Relaxed structures: Im-3m Na(100) on P-62m Yb3Si5(10-10)

5 cells of Na(100) on 3 of Yb3Si5(10-10), with [001] along [0001]; the film is strained by +0.3% and −1.7% in the plane and +1.3% along its normal. The learned potential PET-MAD placed the film on the substrate, for up to three pairs of terminations. DFT then relaxed up to 6 Å on each side of the interface, with the rest of the substrate held and the rest of the film rigid, and the same atoms of each slab alone.

The interface (Na30Si30Yb18), relaxed in r2SCAN+rVV10:
78
Lattice="4.1975 0 0 0 20.5558 0 0 0 38.4" pbc="T T F"
Si 2.098 2.353 7.697
Si 2.098 9.205 7.697
Si 2.098 16.057 7.697
Yb 0.002 4.482 7.838
Yb 0.002 11.334 7.838
Yb 0.002 18.186 7.838
Yb 0.002 1.076 9.655
Si 2.1 5.651 9.735
Yb 0.002 7.928 9.655
Si 2.1 12.503 9.735
Yb 0.002 14.779 9.655
Si 2.1 19.355 9.735
Si 2.099 3.31 9.774
Si 2.099 10.162 9.774
Si 2.099 17.014 9.774
Yb 0.001 4.519 11.817
Si 2.099 6.833 11.768
Yb 0.001 11.371 11.817
Si 2.099 13.685 11.768
Yb 0.001 18.223 11.817
Si 2.099 20.537 11.768
Si 2.099 2.296 11.891
Si 2.099 9.148 11.891
Si 2.099 16 11.891
Yb 4.194 1.065 13.666
Si 2.099 5.47 13.713
Yb 0.006 7.907 13.653
Si 2.104 12.328 13.717
Yb 0.007 14.763 13.657
Si 2.097 19.189 13.723
Si 2.091 2.509 15.386
Si 2.112 9.363 15.353
Si 2.107 16.217 15.365
Si 2.091 0.091 15.59
Si 2.112 6.931 15.573
Si 2.116 13.788 15.58
Yb 4.193 4.679 15.771
Yb 0.011 11.537 15.772
Yb 4.196 18.392 15.771
Yb 4.182 1.254 17.326
Yb 0.027 8.122 17.253
Yb 0.028 14.96 17.277
Si 2.078 3.398 17.644
Si 2.109 10.253 17.619
Si 2.101 17.119 17.624
Si 2.09 5.847 17.691
Si 2.105 12.707 17.699
Si 2.082 19.562 17.702
Na 4.148 4.545 19.459
Na 4.166 11.447 19.484
Na 4.16 18.405 19.459
Na 2.374 7.87 20.078
Na 2.382 15.238 20.129
Na 2.004 1.316 20.538
Na 1.33 5.483 22.482
Na 1.008 9.62 22.53
Na 1.011 13.363 22.478
Na 1.32 17.644 22.547
Na 3.429 3.111 24.128
Na 3.421 20.069 24.09
Na 3.317 7.453 24.55
Na 3.321 15.574 24.496
Na 3.216 11.536 24.68
Na 1.223 1.262 26.672
Na 1.223 5.374 26.672
Na 1.223 9.485 26.672
Na 1.223 13.596 26.672
Na 1.223 17.707 26.672
Na 3.322 3.319 28.762
Na 3.322 7.431 28.762
Na 3.322 11.542 28.762
Na 3.322 15.653 28.762
Na 3.322 19.764 28.762
Na 1.228 1.266 30.945
Na 1.228 5.377 30.945
Na 1.228 9.489 30.945
Na 1.228 13.6 30.945
Na 1.228 17.711 30.945

The strained slab of Im-3m Na(100) alone (Na30), relaxed in r2SCAN+rVV10:
30
Lattice="4.1975 0 0 0 20.5558 0 0 0 24" pbc="T T F"
Na 3.362 3.34 6.692
Na 3.361 7.446 6.687
Na 3.353 11.556 6.696
Na 3.383 15.66 6.686
Na 3.369 19.781 6.666
Na 1.262 1.264 8.859
Na 1.261 5.391 8.876
Na 1.257 9.498 8.871
Na 1.263 13.608 8.88
Na 1.268 17.728 8.864
Na 3.361 3.321 10.951
Na 3.358 7.442 10.96
Na 3.361 11.552 10.961
Na 3.362 15.667 10.959
Na 3.365 19.772 10.959
Na 1.264 1.27 13.061
Na 1.264 5.381 13.061
Na 1.264 9.492 13.061
Na 1.264 13.603 13.061
Na 1.264 17.714 13.061
Na 3.363 3.326 15.151
Na 3.363 7.438 15.151
Na 3.363 11.549 15.151
Na 3.363 15.66 15.151
Na 3.363 19.771 15.151
Na 1.269 1.273 17.334
Na 1.269 5.385 17.334
Na 1.269 9.496 17.334
Na 1.269 13.607 17.334
Na 1.269 17.718 17.334

The interface (Na30Si30Yb18), relaxed in r2SCAN+rVV10:
78
Lattice="4.1975 0 0 0 20.5558 0 0 0 35.84" pbc="T T F"
Yb 0.003 1.116 6.604
Si 2.102 3.359 6.632
Yb 0.003 7.968 6.604
Si 2.102 10.211 6.632
Yb 0.003 14.82 6.604
Si 2.102 17.063 6.632
Si 2.099 5.687 6.667
Si 2.099 12.539 6.667
Si 2.099 19.391 6.667
Si 2.102 2.329 8.736
Yb 0.002 4.531 8.713
Si 2.099 6.84 8.702
Si 2.102 9.181 8.736
Yb 0.002 11.383 8.713
Si 2.099 13.692 8.702
Si 2.102 16.033 8.736
Yb 0.002 18.235 8.713
Si 2.099 20.544 8.702
Yb 4.197 1.177 10.712
Si 2.099 5.618 10.718
Yb 4.197 8.029 10.712
Si 2.099 12.47 10.718
Yb 4.197 14.881 10.712
Si 2.099 19.322 10.718
Si 2.107 2.569 12.282
Si 2.094 9.41 12.303
Si 2.094 16.234 12.378
Si 2.105 0.189 12.612
Si 2.099 7.027 12.623
Yb 0.015 4.761 12.674
Yb 4.187 11.593 12.701
Si 2.09 13.858 12.669
Yb 4.194 18.457 12.692
Si 2.133 3.522 14.448
Yb 0.019 1.34 14.461
Yb 4.192 8.139 14.471
Si 2.081 10.314 14.49
Si 2.087 17.253 14.515
Yb 4.184 15.036 14.602
Si 2.128 5.899 14.731
Si 2.094 19.64 14.717
Si 2.078 12.682 14.754
Yb 0.058 4.493 16.265
Yb 4.165 11.194 16.329
Yb 4.181 18.344 16.313
Si 2.141 2.441 16.504
Si 2.049 9.204 16.548
Si 2.072 16.327 16.647
Na 2.089 13.606 17.588
Na 0.024 1.01 18.094
Na 4.064 7.702 18.069
Na 4.14 15.911 18.772
Na 2.531 3.894 19.154
Na 1.979 10.352 19.587
Na 2.014 18.607 19.793
Na 1.438 6.33 20.903
Na 1.807 13.874 20.987
Na 1.597 1.49 21.223
Na 3.868 16.311 22.692
Na 3.672 8.32 22.767
Na 3.757 3.945 22.874
Na 3.891 11.864 22.867
Na 3.796 19.922 22.863
Na 1.702 1.79 25.103
Na 1.702 5.901 25.103
Na 1.702 10.012 25.103
Na 1.702 14.123 25.103
Na 1.702 18.235 25.103
Na 3.802 3.847 27.193
Na 3.802 7.958 27.193
Na 3.802 12.069 27.193
Na 3.802 16.18 27.193
Na 3.802 20.291 27.193
Na 1.708 1.794 29.376
Na 1.708 5.905 29.376
Na 1.708 10.016 29.376
Na 1.708 14.127 29.376
Na 1.708 18.238 29.376
